Relaxed structures: P21/c HfO2(111) on P31c Ge3N4(10-10)

2 cells of HfO2(111) on 2 of Ge3N4(10-10), with [10-1] along [1-210]; the film is strained by +4.0% and −3.8% in the plane and +0.2% along its normal. The learned potential PET-MAD placed the film on the substrate, for up to three pairs of terminations. DFT then relaxed up to 6 Å on each side of the interface, with the rest of the substrate held and the rest of the film rigid, and the same atoms of each slab alone.

The interface (72 Ge, 56 Hf, 96 N and 112 O atoms), relaxed in r2SCAN+rVV10:
336
Lattice="0 8.2073 0 -11.8711 0 0 0 0 53.76" pbc="T T F"
Ge -6.013 0.799 6.537
Ge -0.078 0.799 6.537
N -10.157 1.063 6.684
N -4.222 1.063 6.684
N -9.619 4.078 6.892
N -3.684 4.078 6.892
N -11.764 7.285 7.119
N -5.828 7.285 7.119
N -7.36 1.734 7.168
N -1.425 1.734 7.168
Ge -9.124 2.467 7.232
Ge -3.189 2.467 7.232
N -8.726 6.63 7.51
N -2.79 6.63 7.51
Ge -10.057 7.738 7.779
Ge -4.122 7.738 7.779
Ge -7.123 6.827 8.342
Ge -1.187 6.827 8.342
Ge -9.059 4.948 8.355
Ge -3.124 4.948 8.355
Ge -7.186 1.698 9.081
Ge -1.251 1.698 9.081
N -7.273 5.161 9.067
N -1.338 5.161 9.067
N -8.803 2.528 9.182
N -2.868 2.528 9.182
N -10.173 0.004 9.554
N -4.238 0.004 9.554
N -11.663 2.604 9.589
N -5.728 2.604 9.589
N -7.145 8.18 9.588
N -1.21 8.18 9.588
N -10.307 5.278 9.731
N -4.372 5.278 9.731
Ge -10.144 1.727 10.134
Ge -4.208 1.727 10.134
Ge -5.962 4.372 10.068
Ge -0.026 4.372 10.068
Ge -10.12 6.816 10.716
Ge -4.184 6.816 10.716
Ge -7.14 7.851 11.361
Ge -1.205 7.851 11.361
N -11.611 6.886 11.778
N -8.644 6.915 11.795
N -5.676 6.886 11.778
N -2.708 6.915 11.795
N -6.308 4.104 11.892
N -0.373 4.104 11.892
N -10.255 1.777 11.964
N -4.32 1.777 11.964
N -7.288 1.226 12.282
N -1.352 1.226 12.282
Ge -5.936 2.436 12.572
Ge -0.001 2.436 12.572
Ge -5.936 5.526 12.996
Ge -0.001 5.526 12.996
Ge -8.904 1.423 13.157
Ge -2.968 1.423 13.157
Ge -8.904 6.54 13.582
Ge -2.968 6.54 13.582
N -10.255 5.329 13.871
N -4.32 5.329 13.871
N -7.288 5.88 14.189
N -1.352 5.88 14.189
N -9.276 0 14.261
N -3.34 0 14.261
N -11.611 2.811 14.359
N -8.644 2.782 14.375
N -5.676 2.811 14.359
N -2.708 2.782 14.375
Ge -10.109 3.767 14.83
Ge -4.173 3.767 14.83
Ge -7.141 2.712 15.439
Ge -1.206 2.712 15.439
Ge -8.904 0.245 16.046
Ge -2.968 0.245 16.046
Ge -7.141 5.831 16.021
Ge -1.206 5.831 16.021
N -7.288 1.101 16.312
N -1.352 1.101 16.312
N -10.104 4.104 16.631
N -7.136 4.104 16.631
N -4.168 4.104 16.631
N -1.201 4.104 16.631
N -11.611 6.717 16.647
N -8.644 6.717 16.614
N -5.676 6.717 16.647
N -2.708 6.717 16.614
N -10.255 1.101 16.949
N -4.32 1.101 16.949
Ge -5.936 0.245 17.216
Ge -0.001 0.245 17.216
Ge -10.109 5.831 17.24
Ge -4.173 5.831 17.24
Ge -10.109 2.712 17.822
Ge -4.173 2.712 17.822
Ge -7.141 3.767 18.431
Ge -1.206 3.767 18.431
N -11.611 2.782 18.886
N -8.644 2.811 18.902
N -5.676 2.782 18.886
N -2.708 2.811 18.902
N -6.308 0 19
N -0.373 0 19
N -10.255 5.88 19.072
N -4.32 5.88 19.072
N -7.288 5.329 19.39
N -1.352 5.329 19.39
Ge -5.936 6.54 19.68
Ge -0.001 6.54 19.68
Ge -5.936 1.423 20.104
Ge -0.001 1.423 20.104
Ge -8.904 5.526 20.265
Ge -2.968 5.526 20.265
Ge -8.904 2.436 20.689
Ge -2.968 2.436 20.689
N -10.255 1.226 20.979
N -4.32 1.226 20.979
N -7.288 1.777 21.297
N -1.352 1.777 21.297
N -9.276 4.104 21.369
N -3.34 4.104 21.369
N -11.611 6.915 21.466
N -8.644 6.886 21.483
N -5.676 6.915 21.466
N -2.708 6.886 21.483
Ge -10.111 7.867 21.909
Ge -4.175 7.861 21.92
Ge -7.147 6.816 22.545
Ge -1.212 6.802 22.55
Ge -7.172 1.783 23.14
Ge -1.237 1.741 23.166
Ge -2.962 4.343 23.165
Ge -8.934 4.36 23.167
N -7.361 5.262 23.546
N -2.776 2.588 23.647
N -1.399 5.253 23.557
N -10.162 0.016 23.677
N -7.171 0.036 23.689
N -4.227 0.002 23.697
N -8.721 2.609 23.658
N -1.278 8.204 23.714
N -5.859 2.708 24.006
Ge -10.185 1.75 24.238
Ge -4.298 1.772 24.165
N -11.828 2.594 24.222
N -10.238 5.124 24.168
N -4.263 5.104 24.17
Ge -6.026 4.632 24.739
Ge -0.12 4.768 24.866
Ge -10.146 6.809 24.864
Ge -4.219 6.78 24.899
Ge -7.096 7.6 25.398
Ge -1.19 7.623 25.453
N -5.83 6.411 25.639
N -11.73 6.511 25.689
N -4.255 1.817 26.008
N -8.823 7.271 26.033
N -10.156 1.808 26.115
N -2.926 7.223 26.159
Ge -0.066 2.331 26.396
N -6.468 3.946 26.521
N -0.558 4.043 26.538
N -1.164 0.867 26.632
Ge -8.891 0.742 26.744
N -7.033 0.807 26.671
Ge -3.016 0.774 26.727
Ge -5.902 2.245 26.663
O -8.689 5.518 28.225
O -3.078 1.221 28.422
O -11.783 2.386 28.366
Hf -6.983 4.652 28.433
O -5.941 6.547 28.437
O -8.927 0.588 28.529
O -5.62 2.113 28.477
O -11.576 6.151 28.561
O -2.806 4.668 28.668
Hf -0.677 4.487 28.771
Hf -9.812 6.841 29.116
Hf -6.681 0.172 29.153
Hf -3.816 2.951 29.215
Hf -1.161 0.816 29.339
Hf -4.082 6.295 29.359
Hf -9.987 2.316 29.489
O -8.202 3.253 29.559
O -5.182 4.469 29.694
O -2.32 7.369 29.709
O -11.052 0.386 29.809
O -1.861 2.581 30.115
O -10.973 3.94 30.149
O -7.913 7.152 30.233
O -4.977 8.036 30.21
O -6.91 1.352 30.858
O -1.082 5.348 30.871
O -4.19 2.478 31.124
O -10.158 6.459 31.102
O -3.789 5.869 31.314
O -9.653 1.797 31.371
O -1.017 0.536 31.476
O -6.949 4.679 31.567
Hf -7.906 2.86 31.82
Hf -2.015 6.862 31.792
Hf -10.838 0.157 31.96
Hf -4.977 4.321 31.952
Hf -11.325 4.813 32.003
Hf -5.357 0.712 32.058
Hf -8.205 6.29 32.096
Hf -2.295 2.213 32.182
O -3.347 0.327 32.5
O -9.3 4.397 32.482
O -0.616 3.269 32.63
O -6.546 7.411 32.637
O -6.043 2.594 32.917
O -0.123 6.699 32.894
O -3.312 3.713 33.127
O -9.246 7.789 33.122
O -11.081 1.282 33.653
O -5.145 5.386 33.653
O -8.369 2.328 33.89
O -2.433 6.432 33.89
O -1.879 1.583 34.139
O -7.815 5.686 34.139
O -5.154 0.52 34.29
O -11.089 4.624 34.29
Hf -3.142 0.103 34.738
Hf -0.258 2.732 34.652
Hf -9.077 4.207 34.738
Hf -6.193 6.836 34.652
Hf -9.53 0.649 34.881
Hf -3.595 4.753 34.881
Hf -6.478 2.123 34.967
Hf -0.542 6.226 34.967
O -7.519 0.23 35.327
O -1.583 4.334 35.327
O -4.855 3.271 35.478
O -10.791 7.374 35.478
O -10.238 2.528 35.729
O -4.302 6.632 35.729
O -7.527 3.572 35.967
O -1.591 7.676 35.967
O -3.391 1.199 36.47
O -9.327 5.303 36.47
O -0.679 2.245 36.707
O -6.615 6.349 36.707
O -6.061 1.499 36.956
O -0.125 5.603 36.956
O -9.335 0.437 37.107
O -3.4 4.541 37.107
Hf -4.439 2.649 37.469
Hf -10.375 6.753 37.469
Hf -7.323 0.02 37.555
Hf -1.388 4.123 37.555
Hf -1.841 0.566 37.698
Hf -7.776 4.669 37.698
Hf -10.659 2.039 37.784
Hf -4.724 6.143 37.784
O -11.7 0.147 38.145
O -5.765 4.251 38.145
O -9.037 3.188 38.296
O -3.101 7.291 38.296
O -2.548 2.445 38.546
O -8.484 6.549 38.546
O -11.709 3.489 38.784
O -5.773 7.592 38.784
O -7.573 1.116 39.287
O -1.637 5.219 39.287
O -4.861 2.162 39.525
O -10.796 6.266 39.525
O -10.242 1.416 39.773
O -4.307 5.52 39.773
O -1.646 0.354 39.924
O -7.581 4.457 39.924
Hf -8.621 2.566 40.286
Hf -2.685 6.67 40.286
Hf -5.569 4.04 40.372
Hf -11.505 8.144 40.372
Hf -6.022 0.482 40.515
Hf -0.087 4.586 40.515
Hf -2.97 1.956 40.601
Hf -8.905 6.06 40.601
O -4.011 0.064 40.962
O -9.946 4.168 40.962
O -1.347 3.104 41.113
O -7.283 7.208 41.113
O -6.73 2.362 41.363
O -0.794 6.465 41.363
O -4.019 3.405 41.601
O -9.954 7.509 41.601
O -11.758 1.004 42.124
O -5.822 5.108 42.124
O -9.037 2.075 42.362
O -3.102 6.179 42.362
O -2.575 1.365 42.586
O -8.51 5.469 42.586
O -5.831 0.272 42.742
O -11.766 4.376 42.742
Hf -0.922 2.481 43.074
Hf -6.857 6.584 43.074
Hf -9.748 3.981 43.201
Hf -3.812 8.085 43.201
Hf -10.175 0.413 43.341
Hf -4.24 4.516 43.341
Hf -7.156 1.863 43.465
Hf -1.22 5.967 43.465
O -2.231 4.099 43.782
O -8.166 8.203 43.782
O -5.47 2.986 43.957
O -11.405 7.089 43.957
O -10.904 2.27 44.191
O -4.969 6.374 44.191
O -8.154 3.389 44.388
O -2.218 7.492 44.388
O -4.16 0.866 44.938
O -10.096 4.97 44.938
O -1.373 1.996 45.066
O -7.309 6.099 45.066
O -9.954 0.224 45.605
O -6.829 1.32 45.564
O -4.018 4.328 45.605
O -0.894 5.424 45.564
Hf -5.143 2.5 45.908
Hf -11.079 6.604 45.908
Hf -2.016 3.679 45.991
Hf -7.952 7.783 45.991
Hf -2.574 0.264 46.167
Hf -11.273 1.881 46.229
Hf -8.51 4.367 46.167
Hf -5.337 5.985 46.229
O -0.467 0.02 46.665
O -6.403 4.124 46.665
O -9.603 2.867 46.831
O -3.667 6.97 46.831
O -3.332 2.161 46.903
O -9.268 6.265 46.903
O -0.558 3.161 47.203
O -6.493 7.265 47.203

The strained slab of P21/c HfO2(111) alone (56 Hf and 112 O atoms), relaxed in r2SCAN+rVV10:
168
Lattice="0 8.2073 0 -11.8711 0 0 0 0 33.6" pbc="T T F"
O -2.66 1.535 7.233
O -8.596 5.638 7.233
O -11.752 2.533 7.534
O -5.816 6.636 7.533
O -5.492 1.833 7.617
O -11.427 5.937 7.617
O -8.68 0.573 7.772
O -2.745 4.677 7.772
Hf -3.81 2.816 8.205
Hf -9.746 6.92 8.205
Hf -6.578 0.331 8.269
Hf -0.642 4.435 8.269
Hf -1.196 1.017 8.435
Hf -7.131 5.121 8.435
Hf -9.939 2.193 8.524
Hf -4.004 6.297 8.524
O -11.065 0.364 8.836
O -5.13 4.468 8.836
O -8.264 3.373 8.873
O -2.329 7.477 8.873
O -1.849 2.697 9.364
O -7.784 6.801 9.364
O -10.932 3.825 9.498
O -4.996 7.929 9.499
O -6.941 1.303 10.047
O -1.006 5.407 10.047
O -4.181 2.418 10.239
O -10.117 6.522 10.239
O -9.62 1.709 10.48
O -3.685 5.812 10.48
O -0.987 0.596 10.642
O -6.923 4.7 10.642
Hf -7.936 2.83 10.968
Hf -2 6.934 10.968
Hf -10.851 0.178 11.089
Hf -4.915 4.282 11.089
Hf -5.345 0.708 11.23
Hf -11.28 4.812 11.229
Hf -2.297 2.213 11.355
Hf -8.233 6.317 11.355
O -3.326 0.313 11.69
O -9.262 4.417 11.69
O -0.645 3.326 11.841
O -6.581 7.429 11.841
O -6.053 2.621 12.069
O -0.118 6.725 12.069
O -3.331 3.686 12.306
O -9.267 7.79 12.306
O -11.071 1.282 12.828
O -5.136 5.386 12.828
O -8.359 2.329 13.065
O -2.424 6.432 13.065
O -1.869 1.583 13.314
O -7.805 5.686 13.314
O -5.144 0.52 13.465
O -11.08 4.624 13.465
Hf -0.248 2.732 13.827
Hf -6.184 6.836 13.827
Hf -3.132 0.103 13.913
Hf -9.068 4.207 13.913
Hf -9.521 0.649 14.056
Hf -6.468 2.123 14.142
Hf -3.585 4.753 14.056
Hf -0.532 6.226 14.142
O -7.509 0.231 14.502
O -1.574 4.334 14.502
O -4.846 3.271 14.654
O -10.781 7.375 14.654
O -10.228 2.528 14.904
O -4.293 6.632 14.904
O -7.517 3.572 15.142
O -1.582 7.676 15.142
O -3.382 1.199 15.645
O -9.317 5.303 15.645
O -0.67 2.245 15.882
O -6.605 6.349 15.882
O -6.051 1.5 16.131
O -0.116 5.603 16.131
O -9.326 0.437 16.282
O -3.39 4.541 16.282
Hf -4.43 2.649 16.644
Hf -10.365 6.753 16.644
Hf -7.314 0.02 16.73
Hf -1.378 4.124 16.73
Hf -1.831 0.566 16.873
Hf -7.767 4.67 16.873
Hf -10.65 2.04 16.959
Hf -4.714 6.143 16.959
O -11.691 0.147 17.32
O -5.755 4.251 17.32
O -9.027 3.188 17.471
O -3.092 7.291 17.471
O -2.539 2.445 17.721
O -8.474 6.549 17.721
O -11.699 3.489 17.959
O -5.763 7.593 17.959
O -7.563 1.116 18.462
O -1.628 5.22 18.462
O -4.851 2.162 18.7
O -10.787 6.266 18.7
O -10.233 1.417 18.948
O -4.297 5.52 18.948
O -1.636 0.354 19.099
O -7.572 4.458 19.099
Hf -8.611 2.566 19.461
Hf -5.56 4.04 19.547
Hf -2.676 6.67 19.461
Hf -11.495 8.144 19.547
Hf -6.013 0.483 19.69
Hf -0.077 4.586 19.69
Hf -2.96 1.956 19.776
Hf -8.896 6.06 19.776
O -4.001 0.064 20.137
O -9.937 4.168 20.137
O -1.338 3.105 20.288
O -7.273 7.208 20.288
O -6.72 2.362 20.538
O -0.785 6.466 20.538
O -4.009 3.406 20.776
O -9.945 7.509 20.776
O -11.748 1.005 21.299
O -5.812 5.108 21.299
O -9.028 2.075 21.537
O -3.092 6.179 21.537
O -2.565 1.365 21.761
O -8.501 5.469 21.761
O -5.821 0.272 21.917
O -11.756 4.376 21.917
Hf -0.912 2.481 22.249
Hf -6.848 6.585 22.249
Hf -9.738 3.982 22.376
Hf -3.803 8.085 22.376
Hf -10.166 0.413 22.516
Hf -4.23 4.516 22.516
Hf -7.146 1.863 22.64
Hf -1.211 5.967 22.64
O -2.221 4.099 22.957
O -8.157 8.203 22.957
O -5.46 2.986 23.132
O -11.396 7.09 23.132
O -10.895 2.271 23.366
O -4.959 6.374 23.366
O -8.144 3.389 23.564
O -2.209 7.492 23.564
O -4.151 0.866 24.113
O -10.086 4.97 24.113
O -1.363 1.996 24.241
O -7.299 6.1 24.241
O -6.82 1.32 24.739
O -0.884 5.424 24.739
O -9.944 0.224 24.78
O -4.009 4.328 24.78
Hf -5.133 2.5 25.083
Hf -11.069 6.604 25.083
Hf -2.007 3.679 25.166
Hf -7.942 7.783 25.166
Hf -2.565 0.264 25.342
Hf -8.5 4.368 25.342
Hf -11.263 1.881 25.404
Hf -5.328 5.985 25.404
O -0.458 0.021 25.84
O -6.393 4.124 25.84
O -9.593 2.867 26.006
O -3.658 6.971 26.006
O -3.323 2.162 26.078
O -9.258 6.265 26.078
O -0.548 3.161 26.378
O -6.484 7.265 26.378
